Relaxed point defects in AgBSe2 (I-42d)

Each is one defect in a periodic cell, named by the atoms that it adds and removes. Nearby atoms may have rearranged, and its site needn't be the most stable one. Unless it was free, the lattice is the bulk crystal's, which may come from another functional.

Co in place of one B atom (Ag12B11CoSe24, charge +1, atomic moments summing to 2.7 μB), loosely relaxed in r2SCAN:
48
Lattice="-2.8941 -8.6824 4.5647 -8.6824 2.8941 4.5647 -8.6824 -2.8941 -4.5647" pbc="T T T"
Ag -8.78 -2.787 -4.346
B -11.71 -2.842 -2.358
Ag -8.613 -5.661 -2.189
Se -10.105 -7.718 -1.204
Se -13.09 -3.849 -1.164
Se -4.26 -1.886 -1.156
Se -10.342 -1.847 -1.229
Se -6.988 -3.92 -1.116
Ag -11.682 -5.86 -0.138
Co -8.718 -2.901 0.022
B -2.881 -2.884 0.032
B -14.461 -2.841 0.02
Ag -5.827 -0.137 -0.002
Se -13.528 -7.255 1.084
Se -7.719 -7.268 1.11
Se -9.795 -4.597 1.147
Se -3.899 -4.351 1.135
Se -15.467 -4.308 1.147
Se -13.337 -1.478 1.144
Se -9.583 -10.165 1.165
Se -1.967 -1.443 1.229
Se -7.707 -1.275 1.306
Ag -11.625 -8.78 2.188
B -14.475 -5.777 2.241
Ag -5.826 -2.869 2.241
B -8.736 -5.919 2.31
Ag -11.338 -2.859 2.32
B -14.317 -0.043 2.255
B -8.615 0.161 2.436
Se -12.96 -4.824 3.321
Se -7.273 -4.841 3.326
Se -15.91 -6.776 3.393
Se -4.345 -6.782 3.412
Se -10.166 -6.907 3.473
Se -10.053 -0.918 3.538
Se -7.232 1.171 3.59
B -17.361 -5.819 4.53
B -5.829 -5.797 4.488
Ag -8.622 -2.952 4.55
Ag -14.431 -8.593 4.572
B -11.576 -5.817 4.55
Ag -14.403 -3.062 4.58
Se -6.879 -7.234 5.566
Se -12.546 -7.215 5.749
Se -10.603 -4.341 5.655
Ag -8.672 -5.772 6.8
Ag -14.458 -5.75 6.763
B -11.575 -2.902 6.824

Co in place of one B atom (Ag12B11CoSe24, charge +3, atomic moments summing to 0.8 μB), loosely relaxed in r2SCAN:
48
Lattice="-2.8941 -8.6824 4.5647 -8.6824 2.8941 4.5647 -8.6824 -2.8941 -4.5647" pbc="T T T"
B -11.68 -2.889 -2.355
Ag -8.63 -5.745 -2.267
Se -13.081 -3.889 -1.176
Se -7.076 -3.931 -1.163
Se -10.325 -1.872 -1.168
Se -10.151 -7.667 -1.143
Se -4.332 -1.864 -1.144
B -8.702 -8.676 -0.004
Ag -11.642 -5.776 -0.03
B -14.475 -2.863 0.002
Co -8.709 -2.89 -0.026
B -2.899 -2.883 0.008
Ag -5.827 -0.052 0.037
Ag -11.645 -11.506 0.095
Se -9.646 -10.153 1.132
Se -13.506 -7.236 1.139
Se -3.912 -4.326 1.139
Se -13.396 -1.484 1.149
Se -7.72 -7.231 1.161
Se -9.711 -4.487 1.175
Se -15.464 -4.319 1.157
Se -1.939 -1.444 1.176
Se -7.718 -1.324 1.241
Ag -11.651 -8.778 2.228
Ag -5.831 -2.873 2.235
B -14.376 -0.007 2.235
B -14.473 -5.772 2.286
B -2.915 -5.771 2.295
Ag -11.469 -2.944 2.333
B -8.695 -5.867 2.373
B -8.68 0.094 2.414
Se -4.375 -6.771 3.424
Se -15.939 -6.746 3.426
Se -13.008 -4.803 3.411
Se -7.273 -4.795 3.424
Se -10.182 -6.84 3.455
Se -10.118 -0.965 3.495
Se -7.229 1.101 3.504
B -5.81 -5.77 4.547
Ag -14.464 -8.605 4.567
B -11.586 -5.794 4.591
Ag -14.462 -2.984 4.624
Ag -8.66 -2.911 4.621
Se -6.841 -7.206 5.646
Se -12.567 -7.236 5.747
Se -10.613 -4.325 5.708
Ag -14.466 -5.76 6.773
Ag -8.68 -5.744 6.812

Cr in place of one B atom (Ag12B11CrSe24, charge +3, atomic moments summing to 1.8 μB), loosely relaxed in r2SCAN:
48
Lattice="-2.8941 -8.6824 4.5647 -8.6824 2.8941 4.5647 -8.6824 -2.8941 -4.5647" pbc="T T T"
Ag -8.741 -2.826 -4.41
B -11.742 -2.9 -2.386
Ag -8.653 -5.678 -2.153
Se -13.153 -3.928 -1.253
Se -6.913 -3.986 -1.177
Se -10.392 -1.897 -1.199
Se -4.232 -1.943 -1.235
Se -10.138 -7.676 -1.131
Ag -11.71 -5.786 -0.085
Ag -5.704 -0.153 -0.109
B -14.465 -2.863 -0.022
Cr -8.663 -2.918 -0.032
Se -13.309 -1.485 1.027
Se -9.615 -10.16 1.157
Se -7.721 -7.269 1.174
Se -13.503 -7.246 1.16
Se -9.755 -4.589 1.201
Se -15.471 -4.271 1.168
Se -3.877 -4.335 1.152
Se -1.939 -1.448 1.163
Se -7.674 -1.203 1.225
Ag -5.925 -2.943 2.102
B -14.283 -0.066 2.151
Ag -11.633 -8.801 2.314
Ag -5.765 -8.587 2.266
B -14.472 -5.755 2.251
B -2.884 -5.768 2.31
Ag -11.442 -2.908 2.268
B -8.715 -5.924 2.393
B -8.665 0.166 2.415
Se -15.947 -6.735 3.369
Se -12.978 -4.804 3.371
Se -7.268 -4.818 3.417
Se -10.158 -6.886 3.515
Se -4.342 -6.757 3.473
Se -10.055 -0.984 3.489
Se -7.221 1.156 3.516
Ag -14.409 -8.514 4.484
B -17.37 -5.802 4.557
B -11.575 -5.806 4.584
B -5.812 -5.769 4.569
Ag -8.624 -2.924 4.627
B -11.532 -0.029 4.564
Ag -14.402 -3.081 4.689
Se -6.873 -7.237 5.608
Se -10.606 -4.313 5.691
Se -12.594 -7.186 5.765
Ag -8.684 -5.748 6.753

Cr in place of one B atom (Ag12B11CrSe24, charge +1, atomic moments summing to 1.8 μB), loosely relaxed in r2SCAN:
48
Lattice="-2.8941 -8.6824 4.5647 -8.6824 2.8941 4.5647 -8.6824 -2.8941 -4.5647" pbc="T T T"
Ag -8.748 -2.862 -4.425
B -11.736 -2.885 -2.395
Ag -8.632 -5.606 -2.203
Se -10.341 -1.878 -1.277
Se -10.112 -7.675 -1.173
Se -6.889 -3.984 -1.157
Se -13.116 -3.898 -1.211
Se -4.215 -1.931 -1.244
Ag -11.705 -5.833 -0.081
Ag -5.728 -0.202 -0.059
Cr -8.678 -2.95 -0.04
B -14.468 -2.872 -0.02
Se -13.321 -1.479 1.034
Se -9.621 -10.188 1.138
Se -13.544 -7.244 1.144
Se -3.899 -4.339 1.134
Se -7.763 -7.279 1.184
Se -9.8 -4.578 1.232
Se -15.471 -4.283 1.162
Se -1.965 -1.449 1.171
Se -7.713 -1.247 1.243
Ag -11.591 -8.721 2.232
Ag -5.894 -2.893 2.171
B -14.283 -0.056 2.166
Ag -5.753 -8.55 2.254
B -2.892 -5.755 2.28
B -14.482 -5.74 2.266
Ag -11.442 -2.844 2.325
B -8.753 -5.917 2.386
B -8.674 0.154 2.42
Se -15.926 -6.728 3.416
Se -12.961 -4.808 3.357
Se -7.266 -4.836 3.369
Se -4.314 -6.738 3.474
Se -10.045 -0.965 3.533
Se -7.216 1.125 3.499
Se -10.152 -6.892 3.555
Ag -14.386 -8.562 4.474
B -5.825 -5.787 4.538
B -17.393 -5.808 4.553
B -11.585 -5.803 4.594
Ag -8.597 -2.973 4.604
B -11.55 -0.017 4.563
Ag -14.415 -3.134 4.696
Se -6.89 -7.237 5.585
Se -10.609 -4.325 5.699
Se -12.596 -7.192 5.775
Ag -8.649 -5.719 6.806

Cr in place of one B atom (Ag12B11CrSe24, charge -1, atomic moments summing to 3.2 μB), loosely relaxed in r2SCAN:
48
Lattice="-2.8941 -8.6824 4.5647 -8.6824 2.8941 4.5647 -8.6824 -2.8941 -4.5647" pbc="T T T"
Ag -8.815 -2.799 -4.215
B -11.799 -2.712 -2.313
Ag -8.595 -5.304 -2.206
Se -10.019 -7.8 -1.353
Se -10.385 -1.644 -1.358
Se -4.173 -1.865 -1.208
Se -13.026 -3.771 -0.996
Se -6.814 -3.93 -0.948
Ag -11.635 -6.218 -0.09
Cr -8.76 -2.825 -0.013
Ag -5.884 -0.371 0.019
B -2.89 -2.869 0.063
B -14.477 -2.819 0.086
Se -7.788 -7.3 1.046
Se -13.706 -7.228 0.981
Se -9.917 -4.7 1.08
Se -3.923 -4.385 1.113
Se -9.597 -10.187 1.216
Se -15.567 -4.247 1.215
Se -13.336 -1.49 1.216
Se -2.07 -1.405 1.3
Se -7.643 -1.319 1.549
Ag -11.639 -8.573 2.022
Ag -11.081 -2.635 2.14
B -14.558 -5.76 2.244
B -8.858 -5.972 2.253
B -14.278 -0.059 2.322
Ag -5.581 -2.861 2.441
B -8.561 0.204 2.482
Se -12.926 -4.91 3.204
Se -7.299 -4.905 3.17
Se -15.922 -6.836 3.401
Se -4.329 -6.79 3.439
Se -10.144 -6.988 3.514
Se -7.212 1.236 3.647
Se -9.988 -0.842 3.662
B -5.944 -5.839 4.436
B -17.385 -5.897 4.509
B -11.588 -5.884 4.504
Ag -8.499 -3.015 4.477
Ag -14.31 -3.262 4.577
Ag -14.45 -8.569 4.69
Se -7.005 -7.282 5.475
Se -10.619 -4.345 5.545
Se -12.54 -7.201 5.79
Ag -8.721 -5.746 6.723
Ag -14.454 -5.639 6.684
B -11.574 -2.931 6.779

Cr in place of one B atom (Ag12B11CrSe24, charge -3, atomic moments summing to 3.3 μB), loosely relaxed in r2SCAN:
48
Lattice="-2.8941 -8.6824 4.5647 -8.6824 2.8941 4.5647 -8.6824 -2.8941 -4.5647" pbc="T T T"
Ag -8.59 -5.277 -2.451
B -11.904 -2.731 -2.439
Se -10.426 -1.629 -1.65
Se -10.059 -7.686 -1.36
Se -4.27 -1.824 -1.214
Se -6.95 -3.795 -1.15
Se -13.035 -3.724 -1.018
Ag -11.688 -6.029 -0.078
B -3.003 -2.859 0.023
Cr -8.789 -2.47 -0.026
B -14.472 -2.797 0.08
Ag -6.142 -0.674 0.134
Ag -11.922 -11.13 0.644
Se -9.468 -10.296 0.885
Se -9.771 -4.599 0.976
Se -3.975 -4.462 0.997
Se -13.575 -7.315 1.095
Se -7.753 -7.301 1.094
Se -15.487 -4.276 1.182
Se -13.254 -1.53 1.207
Se -2.188 -1.444 1.263
Se -7.698 -1.492 1.942
Ag -10.96 -2.625 2.095
B -14.462 -5.782 2.185
B -8.812 -5.832 2.236
B -14.244 -0.073 2.217
Ag -5.386 -2.912 2.456
B -8.551 0.183 2.602
Ag -10.911 -9.147 2.769
Se -12.923 -4.822 3.216
Se -7.241 -4.79 3.194
Se -15.887 -6.779 3.33
Se -4.385 -6.761 3.387
Se -10.067 -6.804 3.548
Se -10.062 -0.806 3.717
Se -7.285 1.285 3.784
Ag -14.573 -3.129 4.333
B -17.356 -5.804 4.43
B -11.592 -5.807 4.47
B -5.943 -5.784 4.452
Ag -8.603 -3.005 4.539
Ag -14.408 -8.623 4.564
Se -7.097 -7.328 5.322
Se -10.638 -4.351 5.633
Se -12.463 -7.276 5.723
Ag -14.376 -5.751 6.643
Ag -8.679 -5.838 6.779
B -11.596 -2.891 6.782

Cr in place of one B atom (Ag12B11CrSe24, charge -2, atomic moments summing to 3.8 μB), loosely relaxed in r2SCAN:
48
Lattice="-2.8941 -8.6824 4.5647 -8.6824 2.8941 4.5647 -8.6824 -2.8941 -4.5647" pbc="T T T"
Ag -8.863 -2.814 -4.188
B -11.781 -2.651 -2.372
Ag -8.632 -5.328 -2.189
Se -10.242 -1.609 -1.622
Se -10.002 -7.826 -1.401
Se -4.231 -1.838 -1.177
Se -6.939 -3.794 -1.007
Se -12.958 -3.661 -0.953
Ag -11.589 -6.137 -0.185
B -2.959 -2.865 0.083
B -14.445 -2.775 0.132
Cr -8.938 -2.722 0.127
Ag -6.026 -0.507 0.135
Ag -11.423 -0.083 0.071
Se -13.716 -7.185 0.872
Se -7.764 -7.316 1.012
Se -3.972 -4.426 1.099
Se -9.592 -10.167 1.162
Se -9.944 -4.732 1.191
Se -15.542 -4.242 1.237
Se -13.312 -1.458 1.262
Se -2.136 -1.43 1.318
Se -7.655 -1.421 1.81
Ag -11.578 -8.388 1.852
Ag -11.024 -2.543 2.129
B -14.537 -5.79 2.24
B -8.863 -6.03 2.278
B -14.314 -0.028 2.306
Ag -5.42 -2.848 2.585
B -8.533 0.194 2.592
Se -7.292 -4.938 3.119
Se -12.934 -4.945 3.237
Se -15.862 -6.886 3.412
Se -4.339 -6.823 3.416
Se -10.129 -7.06 3.565
Se -7.192 1.277 3.705
Se -10.008 -0.815 3.774
B -5.963 -5.858 4.397
Ag -14.411 -3.14 4.387
Ag -8.446 -3.024 4.445
B -17.349 -5.915 4.474
B -11.592 -5.935 4.525
Se -7.043 -7.299 5.406
Se -10.617 -4.363 5.521
Se -12.525 -7.262 5.822
Ag -14.462 -5.702 6.672
Ag -8.707 -5.737 6.71
B -11.589 -2.962 6.758

Cr in place of one B atom (Ag12B11CrSe24, atomic moments summing to 2.5 μB), loosely relaxed in r2SCAN:
48
Lattice="-2.8941 -8.6824 4.5647 -8.6824 2.8941 4.5647 -8.6824 -2.8941 -4.5647" pbc="T T T"
Ag -8.791 -2.803 -4.304
Ag -8.612 -5.552 -2.263
B -11.734 -2.842 -2.326
Se -10.072 -7.73 -1.268
Se -10.289 -1.867 -1.277
Se -4.189 -1.916 -1.253
Se -13.113 -3.859 -1.149
Se -6.984 -3.889 -1.087
Ag -11.798 -6.011 -0.235
Ag -5.643 -0.18 -0.071
B -14.47 -2.857 0.042
Cr -8.735 -2.88 0.215
Se -13.592 -7.261 1.115
Se -7.768 -7.288 1.118
Se -9.905 -4.771 1.074
Se -3.914 -4.366 1.105
Se -9.603 -10.17 1.177
Se -15.498 -4.316 1.162
Se -13.348 -1.521 1.176
Se -2.009 -1.445 1.212
Se -7.588 -1.125 1.315
Ag -11.61 -8.67 2.203
Ag -5.76 -8.522 2.204
Ag -5.859 -2.895 2.228
Ag -11.106 -2.778 2.179
B -8.816 -5.965 2.322
B -14.489 -5.756 2.271
B -14.319 -0.054 2.253
B -8.603 0.225 2.441
Se -7.302 -4.875 3.305
Se -12.93 -4.802 3.275
Se -15.887 -6.787 3.447
Se -4.33 -6.754 3.466
Se -10.143 -6.931 3.557
Se -10.002 -0.899 3.565
Se -7.221 1.193 3.611
B -17.382 -5.848 4.527
B -11.602 -5.819 4.544
B -5.866 -5.801 4.515
Ag -8.606 -2.991 4.531
Ag -14.407 -8.658 4.581
Ag -14.438 -3.114 4.559
B -11.568 -0.007 4.575
Se -6.897 -7.216 5.623
Se -10.623 -4.338 5.64
Se -12.583 -7.174 5.773
Ag -8.697 -5.711 6.826
B -11.584 -2.895 6.811

Cr in place of one B atom (Ag12B11CrSe24, charge +2, atomic moments summing to 1 μB), loosely relaxed in r2SCAN:
48
Lattice="-2.8941 -8.6824 4.5647 -8.6824 2.8941 4.5647 -8.6824 -2.8941 -4.5647" pbc="T T T"
B -11.743 -2.902 -2.41
Ag -8.641 -5.664 -2.159
Se -13.149 -3.914 -1.251
Se -10.135 -7.679 -1.152
Se -6.914 -3.975 -1.175
Se -10.395 -1.89 -1.227
Se -4.237 -1.927 -1.234
Ag -11.724 -5.8 -0.104
Ag -5.738 -0.149 -0.096
B -14.477 -2.87 -0.023
Cr -8.679 -2.923 -0.046
Ag -11.663 -11.501 0.108
Se -13.321 -1.492 1.041
Se -9.617 -10.178 1.13
Se -3.887 -4.342 1.124
Se -13.519 -7.251 1.155
Se -7.733 -7.271 1.18
Se -9.77 -4.592 1.187
Se -15.47 -4.281 1.171
Se -1.945 -1.456 1.164
Se -7.694 -1.225 1.224
Ag -5.916 -2.937 2.117
B -14.287 -0.052 2.152
Ag -11.621 -8.804 2.273
Ag -5.759 -8.591 2.252
B -2.893 -5.767 2.28
B -14.468 -5.745 2.259
Ag -11.423 -2.892 2.281
B -8.728 -5.919 2.385
B -8.67 0.16 2.417
Se -15.932 -6.722 3.391
Se -4.349 -6.736 3.44
Se -12.965 -4.798 3.367
Se -7.288 -4.815 3.407
Se -10.168 -6.882 3.508
Se -10.058 -0.975 3.497
Se -7.229 1.135 3.519
Ag -14.417 -8.536 4.491
B -5.823 -5.772 4.542
B -17.38 -5.798 4.556
B -11.578 -5.799 4.586
Ag -8.626 -2.93 4.645
B -11.548 -0.018 4.556
Ag -14.42 -3.098 4.678
Se -6.877 -7.239 5.582
Se -10.603 -4.333 5.705
Se -12.593 -7.197 5.758
Ag -8.646 -5.752 6.804
